Relaxed surfaces of Ti4Ta2C5 (C2/m)

Miller indices refer to the conventional cell with roughly a = 5.4 Å, b = 9.3 Å, c = 5.4 Å, beta = 109.8°. A slab's termination, or an adsorbate's site, needn't be the most stable one. Unless it was free, the lattice is the bulk crystal's, which may come from another functional.

A (021) slab (15 C, 6 Ta and 12 Ti atoms), relaxed in r2SCAN:
33
Lattice="5.3743 0 0 -0.8885 6.8567 0 0 0 24.4523" pbc="T T F"
Ti 0.668 0.206 7.57
C -0.148 2.026 7.745
Ta 4.433 3.967 8.141
C 3.573 6.049 8.186
Ti 3.599 1.136 8.646
C 2.736 3.171 8.831
Ti 1.893 5.184 9.16
C 1.767 0.239 9.295
Ta 1.038 2.289 9.592
C 0.001 4.201 9.95
Ti 4.537 6.121 10.243
Ti 3.541 3.374 10.91
C 2.7 5.266 11.082
Ta 2.59 0.341 11.397
C 1.781 2.381 11.656
Ti 0.846 4.289 11.861
C 0 6.325 12.226
Ti 0.042 1.504 12.591
C 4.481 3.412 12.796
Ta 3.673 5.452 13.055
C 3.563 0.527 13.37
Ti 2.722 2.419 13.542
Ti 0.838 6.529 14.21
C 0.888 1.592 14.502
Ta -0.15 3.504 14.86
C 4.496 5.554 15.157
Ti 4.37 0.609 15.292
C 3.527 2.622 15.621
Ti 2.664 4.657 15.806
Ta 1.83 1.826 16.311
C 1.801 6.601 16.267
C 1.037 3.767 16.708
Ti 0.22 5.587 16.883

A (11-1) slab (30 C, 12 Ta and 24 Ti atoms), relaxed in r2SCAN:
66
Lattice="5.3763 0 0 1.802 11.8189 0 0 0 26.7933" pbc="T T F"
C 0.289 0.107 7.54
Ti 1.033 1.825 8.202
Ti 3.651 10.862 8.248
Ti 5.476 4.901 8.315
Ti 4.592 7.801 8.269
C 1.781 3.807 8.709
C 6.273 6.718 8.733
C 5.353 9.624 8.707
C 2.683 0.826 8.797
Ta 6.364 11.575 9.147
Ta 2.731 5.657 9.337
Ta 3.515 2.682 9.539
Ta 1.733 8.583 9.527
C 5.384 1.621 10.076
C 4.506 4.594 10.1
C 3.602 7.533 10.091
C 2.713 10.504 10.079
Ti 0.832 3.454 10.718
Ti 4.42 9.36 10.71
Ti 1.66 0.563 10.774
Ti 5.258 6.47 10.77
C 2.697 2.436 11.413
C 6.285 8.358 11.412
Ti 4.541 1.431 12.145
Ti 3.695 4.317 12.082
Ti 2.757 7.34 12.141
Ti 1.906 10.219 12.077
C 0.873 0.291 12.731
C 5.37 3.248 12.728
C 4.472 6.205 12.741
C 3.581 9.163 12.721
Ta 1.852 2.203 13.286
Ta 5.445 8.111 13.278
Ta 0.838 5.117 13.515
Ta 4.431 11.025 13.507
C 3.609 1.118 14.062
C 2.703 4.065 14.072
C 1.811 7.022 14.053
C 6.29 9.98 14.065
Ti 7.119 11.797 14.648
Ti 4.377 3.008 14.717
Ti 3.526 5.888 14.653
Ti 2.589 8.911 14.711
C 5.374 4.87 15.381
C 3.586 10.792 15.38
Ti 2.821 0.846 16.02
Ti 6.402 6.758 16.023
Ti 1.863 3.868 16.084
Ti 5.451 9.774 16.075
C 3.57 2.723 16.715
C 2.681 5.695 16.702
C 1.777 8.634 16.693
C 6.275 11.607 16.717
Ta 4.551 4.645 17.266
Ta 2.769 10.546 17.254
Ta 3.552 7.571 17.456
Ta 5.296 1.653 17.646
C 1.798 0.583 17.997
C 0.93 3.604 18.086
C 5.386 6.51 18.061
C 4.502 9.421 18.084
Ti 2.632 2.366 18.545
Ti 1.691 5.427 18.524
Ti 6.183 8.327 18.478
Ti 5.251 11.403 18.591
C 4.193 1.302 19.254

A (13-1) slab (25 C, 10 Ta and 20 Ti atoms), relaxed in r2SCAN:
55
Lattice="6.1738 0 0 -1.5048 8.0543 0 0 0 27.4356" pbc="T T F"
Ti 1.58 0.844 7.64
Ti 4.545 0.854 7.61
Ta 1.545 6.349 7.628
C -0.025 1.728 8.561
C 3.082 1.764 8.621
C 1.547 4.651 8.683
C 0.048 7.169 8.688
C 3.051 7.16 8.683
Ta 1.529 2.887 9.723
Ti 4.606 7.933 9.853
Ti 3.079 0.017 10.001
Ta 4.635 2.542 9.969
Ti 0.066 5.508 10.002
Ti 3.03 5.455 10.034
C 0.007 3.585 11.135
C 3.069 3.593 11.145
C 4.635 0.909 11.197
C 1.556 6.273 11.221
C 4.638 6.265 11.187
Ti 1.497 4.385 12.348
Ti 4.67 4.438 12.311
Ta 3.108 7.274 12.406
Ti -0.052 1.827 12.535
Ti 3.115 1.889 12.503
Ta 0.008 7.073 12.551
C 1.529 2.687 13.678
C 4.618 2.697 13.682
C 0 5.384 13.718
C 3.061 0.017 13.754
C 6.149 0.028 13.758
Ti 4.563 0.825 14.933
Ti 1.557 0.888 14.9
Ta -0.008 3.696 14.885
Ta 3.066 3.494 15.029
Ti 1.503 6.331 15.124
Ti 4.677 6.384 15.087
C 3.043 1.805 16.238
C 1.536 4.504 16.249
C 4.618 4.495 16.215
C -0.007 7.184 16.301
C 3.104 7.176 16.291
Ti 4.6 2.697 17.434
Ti -0.066 5.261 17.434
Ti 3.143 5.314 17.402
Ta 3.044 0.172 17.466
Ti 1.568 2.836 17.583
Ta 4.645 7.882 17.713
C -0.048 3.6 18.747
C 4.597 0.951 18.814
C 3.122 3.609 18.753
C 4.627 6.118 18.753
C 1.53 0.986 18.874
Ti -0.076 1.871 19.796
Ti 3.134 1.86 19.826
Ta 4.629 4.42 19.808

A (11-1) slab (15 C, 6 Ta and 12 Ti atoms), relaxed in r2SCAN with the first 11 atoms held:
33
Lattice="5.3763 0 0 -1.7872 5.9094 0 0 0 26.1199" pbc="T T F"
Ti 3.705 4.313 11.414
Ti 4.545 1.433 11.478
C 0.882 0.294 12.056
C -0.005 3.25 12.059
Ta 1.845 2.2 12.608
Ta 0.849 5.118 12.839
C 3.599 1.115 13.391
C 2.699 4.068 13.388
Ti 4.366 3.005 14.032
Ti 3.526 5.885 13.969
C 0.004 4.879 14.705
Ti 0.985 1.9 7.605
Ti 0.079 4.886 7.651
C 1.779 3.771 8.031
C 2.672 0.811 8.061
Ta 2.716 5.656 8.67
Ta 3.526 2.683 8.839
C 0.009 1.626 9.426
C -0.871 4.596 9.436
Ti 1.67 0.562 10.089
Ti 0.841 3.457 10.06
C 2.7 2.443 10.745
Ti 2.813 0.844 15.339
Ti 1.868 3.874 15.428
C 3.559 2.726 16.043
C 2.679 5.698 16.046
Ta -0.815 4.642 16.56
Ta -0.112 1.646 16.976
C 1.776 0.585 17.321
C 0.913 3.569 17.389
Ti 2.594 2.353 17.869
Ti 1.628 5.493 17.919
C 4.161 1.31 18.585

A (15-2) slab (35 C, 14 Ta and 28 Ti atoms), relaxed in r2SCAN:
77
Lattice="8.1937 0 0 -1.8085 10.1075 0 0 0 26.6285" pbc="T T F"
Ti -1.223 8.901 7.63
Ta 4.168 7.918 7.837
C 1.671 0.329 8.326
Ti 6.394 6.043 8.311
C 5.248 9.495 8.513
C 2.495 8.462 8.791
C -0.626 7.492 8.989
Ti 5.752 3.003 9.122
Ta 2.821 1.828 9.295
C 4.668 6.597 9.26
Ti 0.015 0.893 9.478
C 6.91 4.593 9.687
Ta 0.759 8.989 9.748
Ti 3.593 10.061 9.722
C 4.073 3.529 10.002
Ti 5.834 8.17 10.232
C 1.218 2.546 10.273
C 6.437 1.672 10.473
Ti 3.017 7.248 10.496
Ta -0.173 6.217 10.714
C 3.519 0.6 10.783
Ti 5.111 5.255 10.801
Ti 2.436 4.1 11.212
Ta -0.449 3.223 11.278
C 4.075 8.792 11.319
C 1.169 7.791 11.526
Ti 4.669 2.173 11.656
C 6.425 6.82 11.823
Ti 1.816 1.303 12.044
C 3.484 5.831 12.005
Ta 6.964 0.36 12.229
C 0.585 4.866 12.275
Ti 2.243 9.443 12.354
C 2.941 2.887 12.792
Ti -0.516 8.4 12.785
Ta 4.766 7.435 12.903
C 0.025 1.959 13.056
Ti 1.712 6.42 13.07
C 5.293 0.947 13.314
Ti 7.065 5.582 13.558
C 0.558 10.043 13.573
Ta 4.012 4.566 13.726
Ti 1.1 3.601 13.844
C 5.836 9.115 13.837
Ti 6.534 2.558 14.275
Ta 3.621 1.534 14.399
C -0.001 7.136 14.353
Ti 0.576 0.591 14.584
C 5.293 6.17 14.624
C 2.352 5.181 14.806
Ti 4.108 9.829 14.973
C -0.585 4.211 15.103
C 4.702 3.21 15.309
Ti 6.341 7.902 15.416
Ta 1.032 8.779 15.35
C 7.066 1.294 15.846
Ti 3.666 6.746 15.827
Ta 0.756 5.785 15.915
Ti 5.76 4.754 16.133
C 4.149 0.222 16.155
Ti 2.943 3.831 16.396
C -0.635 9.455 16.355
C 4.704 8.473 16.626
Ti 5.184 1.94 16.906
Ta -0.175 3.013 16.881
C 1.867 7.409 16.941
Ti 2.377 1.001 17.15
Ta 7.765 0.066 17.334
C 4.109 5.405 17.369
Ti 3.025 8.998 17.506
C 1.209 4.51 17.639
C 6.282 3.54 17.837
C 3.529 2.507 18.116
C 0.721 1.565 18.302
Ti 2.383 5.959 18.318
Ta 4.609 4.083 18.792
Ti 1.807 3.101 18.999

A (12-1) slab (35 C, 14 Ta and 28 Ti atoms), relaxed in r2SCAN with the first 34 atoms held:
77
Lattice="6.1738 0 0 0.0515 12.7873 0 0 0 27.0402" pbc="T T F"
C 4.617 1.89 11.127
Ta 6.189 8.197 11.22
Ti 1.5 5.553 11.613
Ti 4.674 5.601 11.562
C 6.2 12.034 11.648
C 3.113 12.039 11.652
Ti 3.117 3.121 12.236
C 1.556 9.421 12.197
C 4.643 9.426 12.202
Ti 6.118 3.073 12.287
Ta 4.602 0.477 12.63
C 6.174 6.783 12.722
Ta 1.52 0.302 12.815
C 1.531 4.14 13.243
C 4.617 4.145 13.248
Ti 3.056 10.445 13.208
Ti 0.056 10.493 13.158
C 3.061 1.526 13.792
C 6.148 1.531 13.797
Ti 4.674 8.013 13.832
Ti 1.5 7.965 13.883
Ta 6.158 5.369 14.225
C 1.556 11.676 14.318
Ta 3.077 5.195 14.411
Ti 1.561 2.598 14.753
Ti 4.561 2.551 14.804
C 3.087 9.032 14.839
C 6.174 9.037 14.843
Ti 0.005 0.118 15.427
C 1.531 6.424 15.392
C 4.617 6.419 15.388
Ti 3.005 0.07 15.478
Ta 1.541 10.262 15.82
C 3.061 3.781 15.913
Ti 4.538 1.174 7.626
Ti 1.574 1.168 7.653
Ta 3.106 11.447 8.149
C 3.064 2.303 8.417
C 6.157 2.254 8.377
C 1.597 12.448 9.018
C 4.611 12.446 9.017
Ti 3.081 6.036 9.22
Ti 0.03 6.065 9.18
Ta 1.531 3.432 9.459
C 3.108 9.98 9.529
Ta 4.633 3.314 9.581
Ti 6.103 0.647 10.015
C 1.548 7.123 10.032
C 4.655 7.135 10.001
Ti 3.058 0.826 10.126
C 6.181 4.534 10.592
C 3.077 4.557 10.613
Ti 1.622 11.062 10.638
Ti 4.596 11.025 10.679
Ta 3.105 8.461 10.904
Ta 4.62 9.996 16.126
Ti 3.135 7.438 16.358
Ti 6.111 7.404 16.396
C 1.496 1.135 16.475
C 4.604 1.118 16.466
Ti 4.606 4.88 16.918
Ti 1.572 5.044 17.029
C 3.078 11.298 17.025
C 6.176 11.287 16.955
Ta 3.047 2.4 17.428
C 4.624 8.484 17.503
Ta 6.146 2.088 17.764
Ti 1.446 12.321 17.918
Ti 4.72 12.363 17.874
C 3.124 6.034 18.027
C 6.128 6.023 18.02
C 4.6 3.431 18.599
C 1.535 3.482 18.648
C 6.138 0.491 18.936
Ta 4.631 7.04 18.893
Ti 3.138 4.519 19.416
Ti 6.099 4.529 19.388

A (13-2) slab (30 C, 12 Ta and 24 Ti atoms), relaxed in r2SCAN with the first 25 atoms held:
66
Lattice="6.914 0 0 -2.1003 9.0697 0 0 0 27.8012" pbc="T T F"
C 1.348 0.303 11.886
C 0.642 3.329 11.892
C -0.065 6.356 11.898
Ti 4.867 5.889 12.317
Ti 5.427 2.94 12.451
Ta 4.121 8.816 12.483
C 3.414 2.367 12.886
C 1.992 8.425 12.907
Ta 1.285 1.975 13.31
Ti -0.021 7.851 13.341
Ti 0.539 4.903 13.476
C 6.159 1.419 13.907
C 5.471 4.435 13.895
C 4.765 7.462 13.901
Ti 4.177 0.952 14.326
Ta 3.431 3.879 14.492
Ti 2.636 7.073 14.46
C 1.302 3.488 14.915
C 0.623 6.5 14.895
Ti 6.202 2.915 15.35
Ta 5.408 6.108 15.318
Ti 4.662 9.035 15.484
C 4.074 2.525 15.909
C 3.368 5.552 15.915
C 2.68 8.568 15.903
Ti -0.109 1.519 7.619
C 4.895 1.046 8.003
C 3.867 4.288 8.036
Ti 2.021 3.725 8.533
Ta 2.869 0.67 8.562
C 0.682 0.158 8.842
C 0.001 3.143 8.831
Ta 4.767 2.912 9.167
Ti 3.945 5.639 9.513
Ti 3.465 8.829 9.485
C 2.758 2.224 9.898
C 2.008 5.206 9.917
C 1.329 8.332 9.875
Ti 0.73 1.75 10.392
Ti -0.783 7.928 10.409
Ta 0.015 4.651 10.475
C 4.097 7.299 10.82
C 4.778 4.3 10.875
Ta 1.955 6.933 11.252
Ti 2.774 3.698 11.375
Ti 3.331 0.788 11.497
Ti 1.393 5.063 16.31
Ti 1.937 2.152 16.444
Ta 0.666 7.987 16.558
C -0.057 1.552 16.894
C -1.468 7.647 16.985
Ta 4.705 1.178 17.345
Ti 4.011 4.106 17.394
Ti 3.4 7.01 17.408
C 2.661 0.658 17.949
C 1.97 3.634 17.887
C 1.291 6.592 17.937
Ti 0.696 0.209 18.221
Ti -0.834 6.059 18.31
Ta -0.127 3.075 18.464
C 4.726 2.647 18.991
C 4.046 5.706 18.971
Ti 2.735 2.225 19.245
Ta 1.869 5.159 19.253
C -0.157 4.749 19.829
Ti 4.81 4.314 20.176

A (24-3) slab (40 C, 16 Ta and 32 Ti atoms), relaxed in r2SCAN with the first 40 atoms held:
88
Lattice="6.914 0 0 2.0228 13.3546 0 0 0 27.2473" pbc="T T F"
Ta 4.121 9.711 11.336
C 8.228 12.362 11.341
Ti 3.33 1.603 11.542
C 0.642 4.197 11.577
Ti 4.867 6.792 11.613
C 1.992 9.388 11.814
Ta 6.099 12.039 11.819
C 1.348 1.204 12.027
Ti 5.427 3.897 12.189
Ti 6.893 8.886 12.33
C 4.058 11.579 12.492
Ta 6.222 0.744 12.701
C 3.414 3.395 12.705
Ti 7.453 5.991 12.906
C 4.765 8.586 12.942
Ti 2.076 11.18 12.977
C 4.093 0.421 13.178
Ta 1.285 3.072 13.183
C 5.471 5.593 13.391
Ti 2.636 8.285 13.553
Ti 4.102 13.274 13.694
C 6.159 2.612 13.856
Ta 3.431 5.132 14.065
C 7.537 7.783 14.069
Ti 4.177 2.213 14.341
Ti 4.662 10.379 14.271
C 1.974 12.974 14.306
C 1.302 4.809 14.542
Ta 5.408 7.46 14.547
C 2.68 9.981 14.755
Ti 6.759 12.673 14.917
Ti 6.202 4.308 15.058
C 3.368 7 15.22
Ta 7.554 9.52 15.429
C 4.746 12.171 15.433
Ti 6.762 1.413 15.635
C 4.074 4.007 15.67
Ti 1.386 6.601 15.705
C 5.425 9.197 15.907
Ta 2.617 11.848 15.911
Ti 6.803 1.763 7.634
C 3.875 4.581 7.62
C 4.897 1.355 8.09
Ti 2.028 4.104 8.188
C 6.919 3.561 8.572
Ta 2.878 1.053 8.696
Ta 4.767 3.391 8.942
Ti 3.948 6.165 8.865
C 0.683 0.594 9.043
C 7.992 8.965 8.992
C 2.015 5.785 9.32
Ti 6.126 8.515 9.548
Ti 5.569 0.297 9.747
C 2.762 2.808 9.762
C 4.111 7.995 9.938
Ta 6.937 5.297 9.967
C 5.468 13.213 10.21
Ti 0.734 2.413 10.328
Ta 1.939 7.744 10.299
Ti 8.082 10.521 10.253
C 4.774 5.02 10.422
C 6.133 10.158 10.708
Ti 3.344 12.903 10.793
Ti 2.775 4.488 11.005
C 6.849 7.207 11.096
C 4.767 1.003 16.13
Ti 1.935 3.702 16.258
Ti 3.39 8.668 16.468
C 7.471 11.43 16.59
Ta 2.702 0.573 16.778
C 6.853 3.181 16.789
Ti 4 5.781 16.9
Ti 5.503 11.012 16.93
C 1.274 8.35 17.047
C 0.613 0.196 17.349
Ta 4.701 2.864 17.315
C 1.965 5.388 17.462
Ti 6.077 7.867 17.493
Ti 7.535 13.149 17.66
C 2.666 2.4 18
Ta 6.792 4.911 18.119
C 4.042 7.613 18.207
Ti 0.679 2.021 18.308
Ta 1.857 7.118 18.563
C 4.718 4.583 18.693
Ti 2.73 4.192 19.02
C 6.749 6.791 19.19
Ti 4.808 6.417 19.605
